Relaxed crystal structures

Bi14RuO24 (I-4), relaxed in r2SCAN:
{"group": "I-4", "cell": {"a": 8.746, "c": 17.493}, "sites": [["Ru", "2a", 0, 0, 0], ["Bi", "4e", 0, 0, 0.3449], ["Bi", "8g", 0.2164, 0.4382, 0.0022], ["Bi", "8g", 0.3023, 0.1074, 0.1701], ["Bi", "8g", 0.2998, 0.1071, 0.8283], ["O", "4f", 0, 0.5, 0.1253], ["O", "4f", 0, 0.5, 0.8788], ["O", "8g", 0.3193, 0.6192, 0.0756], ["O", "8g", 0.3169, 0.6203, 0.9223], ["O", "8g", 0.0723, 0.2493, 0.2546], ["O", "8g", 0.0704, 0.2514, 0.7418], ["O", "8g", 0.0568, 0.1605, 0.0548]]}

Bi2O3 (I213), no spin, relaxed in r2SCAN:
{"group": "I2_13", "cell": {"a": 11.316}, "sites": [["Bi", "8a", 0.2907, 0.2907, 0.2907], ["Bi", "12b", 0.4503, 0, 0.25], ["Bi", "12b", 0.9472, 0, 0.25], ["O", "24c", 0.0854, 0.1357, 0.5863], ["O", "24c", 0.1433, 0.1765, 0.8477]]}

Bi8O13 (P1), relaxed in r2SCAN:
{"group": "P1", "cell": {"a": 7.98, "b": 7.805, "c": 5.627, "alpha": 90.01, "beta": 89.32, "gamma": 91.36}, "sites": [["Bi", "1a", 0.027, 0.259, 0.243], ["Bi", "1a", 1.0176, 0.7539, 0.2276], ["Bi", "1a", 0.2843, 0.962, 0.7442], ["Bi", "1a", 0.7548, -0.0089, 0.7604], ["Bi", "1a", 0.4875, 0.7572, 0.232], ["Bi", "1a", 0.5248, 0.242, 0.2461], ["Bi", "1a", 0.226, 0.4491, 0.7388], ["Bi", "1a", 0.7656, 0.5229, 0.7198], ["O", "1a", 0.2606, 0.3006, 0.0606], ["O", "1a", 0.7165, 0.7394, -0.0449], ["O", "1a", 0.3069, 0.7083, 0.9513], ["O", "1a", 0.6087, 0.3459, 0.9236], ["O", "1a", 0.2411, 0.8097, 0.4258], ["O", "1a", 0.7862, 0.2221, 0.3849], ["O", "1a", 0.1687, 0.1945, 0.5402], ["O", "1a", 0.876, 0.806, 0.5396], ["O", "1a", 0.0291, 0.496, 0.4256], ["O", "1a", 0.5259, -0.041, 0.5603], ["O", "1a", 0.5114, 0.0028, 0.0685], ["O", "1a", 0.9809, 0.4415, 0.9168], ["O", "1a", 0.0087, 0.0267, 0.0728]]}

Bi24O37 (P1), relaxed in r2SCAN:
{"group": "P1", "cell": {"a": 7.906, "b": 7.838, "c": 16.876, "alpha": 89.38, "beta": 89.65, "gamma": 90.37}, "sites": [["Bi", "1a", 0.027, 0.259, 0.081], ["Bi", "1a", 0.0352, 0.2534, 0.4091], ["Bi", "1a", 0.0306, 0.2486, 0.7405], ["Bi", "1a", 0.9954, 0.7555, 0.074], ["Bi", "1a", 0.9894, 0.738, 0.4091], ["Bi", "1a", 0.9865, 0.7323, 0.744], ["Bi", "1a", 0.2735, 0.96, 0.2482], ["Bi", "1a", 0.2718, 0.959, 0.5792], ["Bi", "1a", 0.2671, 0.9538, 0.9115], ["Bi", "1a", 0.751, 0.0329, 0.245], ["Bi", "1a", 0.7493, 0.0216, 0.5794], ["Bi", "1a", 0.7446, 0.0163, 0.9126], ["Bi", "1a", 0.4833, 0.7422, 0.0775], ["Bi", "1a", 0.4932, 0.7531, 0.4124], ["Bi", "1a", 0.4822, 0.7453, 0.7463], ["Bi", "1a", 0.5165, 0.2281, 0.0793], ["Bi", "1a", 0.5365, 0.2374, 0.4122], ["Bi", "1a", 0.533, 0.2258, 0.7467], ["Bi", "1a", 0.2505, 0.4674, 0.2421], ["Bi", "1a", 0.2503, 0.4604, 0.5751], ["Bi", "1a", 0.2256, 0.4455, 0.9094], ["Bi", "1a", 0.7756, 0.5336, 0.2402], ["Bi", "1a", 0.7701, 0.5202, 0.577], ["Bi", "1a", 0.7531, 0.5161, 0.9104], ["O", "1a", 0.2643, 0.2932, 0.0157], ["O", "1a", 0.2962, 0.3114, 0.3432], ["O", "1a", 0.2966, 0.3063, 0.6759], ["O", "1a", 0.7162, 0.6794, 0.007], ["O", "1a", 0.7298, 0.6905, 0.3405], ["O", "1a", 0.7239, 0.6689, 0.6784], ["O", "1a", 0.3455, 0.7013, 0.3092], ["O", "1a", 0.3342, 0.6978, 0.6435], ["O", "1a", 0.3231, 0.6875, 0.9817], ["O", "1a", 0.6847, 0.2938, 0.3094], ["O", "1a", 0.6854, 0.28, 0.6444], ["O", "1a", 0.6396, 0.2887, 0.9716], ["O", "1a", 0.2238, 0.8074, 0.1479], ["O", "1a", 0.2295, 0.8099, 0.4766], ["O", "1a", 0.223, 0.7975, 0.8099], ["O", "1a", 0.788, 0.204, 0.1421], ["O", "1a", 0.7944, 0.178, 0.4775], ["O", "1a", 0.7942, 0.1738, 0.8097], ["O", "1a", 0.172, 0.195, 0.1793], ["O", "1a", 0.1828, 0.1995, 0.5102], ["O", "1a", 0.1853, 0.1959, 0.8417], ["O", "1a", 0.8419, 0.8016, 0.1741], ["O", "1a", 0.8366, 0.7855, 0.5098], ["O", "1a", 0.8487, 0.7827, 0.8484], ["O", "1a", 0.0134, 0.4944, 0.1331], ["O", "1a", 0.0106, 0.4944, 0.462], ["O", "1a", 0.0116, 0.4877, 0.7973], ["O", "1a", 0.5123, -0.0005, 0.1925], ["O", "1a", 0.5114, -0.0081, 0.5245], ["O", "1a", 0.5065, -0.0222, 0.854], ["O", "1a", 0.4996, -0.0127, 0.0263], ["O", "1a", 0.5177, -0.004, 0.3583], ["O", "1a", 0.5095, -0.013, 0.6905], ["O", "1a", 0.0129, 0.5038, 0.2963], ["O", "1a", 0.01, 0.486, 0.6294], ["O", "1a", 0.9833, 0.4379, 0.9662], ["O", "1a", -0.0061, 0.0374, 0.0242]]}

Bi16O25 (P1), relaxed in r2SCAN:
{"group": "P1", "cell": {"a": 7.927, "b": 7.833, "c": 11.235, "alpha": 89.12, "beta": 89.47, "gamma": 90.52}, "sites": [["Bi", "1a", 0.027, 0.259, 0.1215], ["Bi", "1a", 0.0312, 0.2533, 0.6111], ["Bi", "1a", 0.9959, 0.7557, 0.1111], ["Bi", "1a", 0.9917, 0.7377, 0.6156], ["Bi", "1a", 0.2744, 0.9576, 0.3719], ["Bi", "1a", 0.27, 0.9539, 0.8664], ["Bi", "1a", 0.7499, 0.0315, 0.3673], ["Bi", "1a", 0.746, 0.0202, 0.8685], ["Bi", "1a", 0.484, 0.7431, 0.1158], ["Bi", "1a", 0.4908, 0.7496, 0.6189], ["Bi", "1a", 0.517, 0.2284, 0.1189], ["Bi", "1a", 0.5343, 0.2313, 0.6188], ["Bi", "1a", 0.2498, 0.4648, 0.3627], ["Bi", "1a", 0.2268, 0.4464, 0.8641], ["Bi", "1a", 0.7754, 0.5317, 0.3626], ["Bi", "1a", 0.7555, 0.519, 0.8656], ["O", "1a", 0.2648, 0.2944, 0.0239], ["O", "1a", 0.2959, 0.308, 0.5138], ["O", "1a", 0.7182, 0.6821, 0.0102], ["O", "1a", 0.7304, 0.6863, 0.5133], ["O", "1a", 0.3444, 0.6988, 0.4626], ["O", "1a", 0.3267, 0.6888, 0.9705], ["O", "1a", 0.6838, 0.2911, 0.464], ["O", "1a", 0.6396, 0.2916, 0.9564], ["O", "1a", 0.2255, 0.8074, 0.2201], ["O", "1a", 0.2294, 0.7993, 0.7128], ["O", "1a", 0.7871, 0.2036, 0.2119], ["O", "1a", 0.7933, 0.1809, 0.714], ["O", "1a", 0.1703, 0.1933, 0.2691], ["O", "1a", 0.1841, 0.1975, 0.7624], ["O", "1a", 0.8441, 0.8013, 0.2618], ["O", "1a", 0.8523, 0.7887, 0.7715], ["O", "1a", 0.0138, 0.494, 0.2002], ["O", "1a", 0.0128, 0.4923, 0.6963], ["O", "1a", 0.5127, -0.002, 0.2868], ["O", "1a", 0.5091, 0.9803, 0.7794], ["O", "1a", 0.5007, 0.9886, 0.0378], ["O", "1a", 0.517, 0.9919, 0.5343], ["O", "1a", 0.0123, 0.4968, 0.4464], ["O", "1a", 0.9844, 0.4392, 0.9494], ["O", "1a", 0.9942, 0.0383, 0.0351]]}

Bi24O37 (P1), relaxed in r2SCAN:
{"group": "P1", "cell": {"a": 9.728, "b": 7.841, "c": 13.705, "alpha": 89.25, "beta": 89.7, "gamma": 90.07}, "sites": [["Bi", "1a", 0.099, 0.259, 0.072], ["Bi", "1a", 0.4295, 0.2528, 0.4017], ["Bi", "1a", 0.7662, 0.2501, 0.7316], ["Bi", "1a", 0.067, 0.7511, 0.0777], ["Bi", "1a", 0.4013, 0.7373, 0.4176], ["Bi", "1a", 0.7401, 0.7338, 0.7516], ["Bi", "1a", 0.4229, 0.9571, 0.162], ["Bi", "1a", 0.7634, 0.9618, 0.491], ["Bi", "1a", 0.0938, 0.9598, 0.8253], ["Bi", "1a", 0.0795, 0.0299, 0.3279], ["Bi", "1a", 0.4132, 0.0225, 0.667], ["Bi", "1a", 0.7462, 0.0194, 1.0063], ["Bi", "1a", 0.4016, 0.7428, 0.9225], ["Bi", "1a", 0.7355, 0.7479, 0.2535], ["Bi", "1a", 0.0719, 0.7504, 0.5852], ["Bi", "1a", 0.7579, 0.2358, 0.2407], ["Bi", "1a", 0.1032, 0.233, 0.5706], ["Bi", "1a", 0.4445, 0.2197, 0.9082], ["Bi", "1a", 0.4035, 0.4655, 0.1615], ["Bi", "1a", 0.7391, 0.4622, 0.4952], ["Bi", "1a", 0.0698, 0.4491, 0.8362], ["Bi", "1a", 0.0888, 0.5281, 0.3202], ["Bi", "1a", 0.4233, 0.5203, 0.6591], ["Bi", "1a", 0.7503, 0.5194, 0.9914], ["O", "1a", 0.1965, 0.2945, 0.9295], ["O", "1a", 0.5351, 0.3082, 0.2484], ["O", "1a", 0.8725, 0.3072, 0.581], ["O", "1a", 0.8183, 0.6773, 0.1043], ["O", "1a", 0.161, 0.6858, 0.4346], ["O", "1a", 0.4954, 0.6671, 0.7767], ["O", "1a", 0.5332, 0.697, 0.2024], ["O", "1a", 0.8703, 0.7003, 0.5327], ["O", "1a", 0.1994, 0.6902, 0.8763], ["O", "1a", 0.0993, 0.2916, 0.4181], ["O", "1a", 0.4261, 0.2806, 0.756], ["O", "1a", 0.7526, 0.2829, 0.0886], ["O", "1a", 0.2923, 0.8015, 0.077], ["O", "1a", 0.6307, 0.8096, 0.4062], ["O", "1a", 0.962, 0.8079, 0.7357], ["O", "1a", 0.0055, 0.2015, 0.2138], ["O", "1a", 0.3417, 0.1811, 0.5507], ["O", "1a", 0.6706, 0.1715, 0.8833], ["O", "1a", 0.2916, 0.1943, 0.1257], ["O", "1a", 0.6324, 0.2005, 0.4508], ["O", "1a", 0.9691, 0.1967, 0.7819], ["O", "1a", 0.063, 0.8003, 0.2291], ["O", "1a", 0.4042, 0.7847, 0.5691], ["O", "1a", 0.7546, 0.7801, 0.9015], ["O", "1a", 0.1398, 0.4941, 0.1312], ["O", "1a", 0.4704, 0.4939, 0.4616], ["O", "1a", 0.8105, 0.4887, 0.7944], ["O", "1a", 0.868, -0.0017, 0.356], ["O", "1a", 0.2013, 0.9884, 0.6888], ["O", "1a", 0.5229, 0.99, 0.0273], ["O", "1a", 0.6933, 0.9917, 0.1955], ["O", "1a", 0.0356, 0.9934, 0.5222], ["O", "1a", 0.3694, 0.9843, 0.8573], ["O", "1a", 0.302, 0.4982, 0.296], ["O", "1a", 0.6355, 0.4838, 0.6307], ["O", "1a", 0.9607, 0.4481, 0.9711], ["O", "1a", 0.0151, 0.0404, 0.0241]]}

Bi2O3 (P21/c), relaxed in r2SCAN+U:
{"group": "P2_1/c", "cell": {"a": 5.868, "b": 8.224, "c": 7.514, "beta": 112.92}, "sites": [["Bi", "4e", 0.0239, 0.1822, 0.3625], ["Bi", "4e", 0.4587, 0.5418, 0.723], ["O", "4e", 0.2321, 0.5287, 0.991], ["O", "4e", 0.2649, 0.5478, 0.373], ["O", "4e", 0.2771, 0.1964, 0.2086]]}

Bi23RuO37 (P1), relaxed in r2SCAN:
{"group": "P1", "cell": {"a": 9.673, "b": 7.799, "c": 13.667, "alpha": 89.17, "beta": 90.02, "gamma": 90.02}, "sites": [["Ru", "1a", 0.1015, 0.2543, 0.0737], ["Bi", "1a", 0.4256, 0.2541, 0.4015], ["Bi", "1a", 0.7656, 0.2501, 0.7316], ["Bi", "1a", 0.0728, 0.7387, 0.0769], ["Bi", "1a", 0.3994, 0.7406, 0.4171], ["Bi", "1a", 0.7441, 0.7359, 0.751], ["Bi", "1a", 0.4323, 0.9449, 0.1631], ["Bi", "1a", 0.7679, 0.9645, 0.4886], ["Bi", "1a", 0.0961, 0.9534, 0.8285], ["Bi", "1a", 0.0785, 0.0419, 0.3143], ["Bi", "1a", 0.4134, 0.023, 0.6696], ["Bi", "1a", 0.7495, 0.0209, 0.0037], ["Bi", "1a", 0.4061, 0.7378, 0.9216], ["Bi", "1a", 0.7409, 0.7478, 0.2549], ["Bi", "1a", 0.0747, 0.7495, 0.5853], ["Bi", "1a", 0.7469, 0.2405, 0.2384], ["Bi", "1a", 0.102, 0.2336, 0.5691], ["Bi", "1a", 0.4409, 0.2188, 0.9122], ["Bi", "1a", 0.392, 0.4667, 0.1582], ["Bi", "1a", 0.7365, 0.4638, 0.4949], ["Bi", "1a", 0.0686, 0.4377, 0.8453], ["Bi", "1a", 0.0871, 0.5306, 0.3179], ["Bi", "1a", 0.4204, 0.5215, 0.6585], ["Bi", "1a", 0.7495, 0.5156, 0.9928], ["O", "1a", 0.199, 0.2969, 0.9459], ["O", "1a", 0.525, 0.2997, 0.2491], ["O", "1a", 0.8706, 0.3054, 0.5809], ["O", "1a", 0.8214, 0.6738, 0.1053], ["O", "1a", 0.1627, 0.6838, 0.4346], ["O", "1a", 0.4934, 0.6746, 0.7742], ["O", "1a", 0.5342, 0.6935, 0.2017], ["O", "1a", 0.8703, 0.7002, 0.5336], ["O", "1a", 0.1994, 0.6876, 0.8798], ["O", "1a", 0.0962, 0.293, 0.4162], ["O", "1a", 0.4145, 0.2856, 0.7616], ["O", "1a", 0.7199, 0.2854, 0.0875], ["O", "1a", 0.3007, 0.7806, 0.0822], ["O", "1a", 0.6329, 0.8091, 0.4046], ["O", "1a", 0.9652, 0.8019, 0.7365], ["O", "1a", -0.0012, 0.2105, 0.2007], ["O", "1a", 0.3427, 0.1852, 0.5542], ["O", "1a", 0.6676, 0.1714, 0.8826], ["O", "1a", 0.2645, 0.1814, 0.1312], ["O", "1a", 0.6318, 0.2015, 0.4476], ["O", "1a", 0.9686, 0.1925, 0.7842], ["O", "1a", 0.0633, 0.7999, 0.2273], ["O", "1a", 0.4051, 0.7886, 0.5691], ["O", "1a", 0.7594, 0.7885, 0.9007], ["O", "1a", 0.1457, 0.4859, 0.1302], ["O", "1a", 0.4696, 0.4965, 0.4619], ["O", "1a", 0.8114, 0.4887, 0.7965], ["O", "1a", 0.8692, 0.9993, 0.351], ["O", "1a", 0.2015, 0.9829, 0.6908], ["O", "1a", 0.527, 0.9778, 0.0256], ["O", "1a", 0.69, 0.9894, 0.1951], ["O", "1a", 0.0362, 0.9924, 0.5214], ["O", "1a", 0.3651, 0.9829, 0.8607], ["O", "1a", 0.3022, 0.5022, 0.2962], ["O", "1a", 0.6339, 0.4804, 0.6318], ["O", "1a", 0.9561, 0.423, -0.0203], ["O", "1a", 0.0328, 0.0508, 0.0267]]}
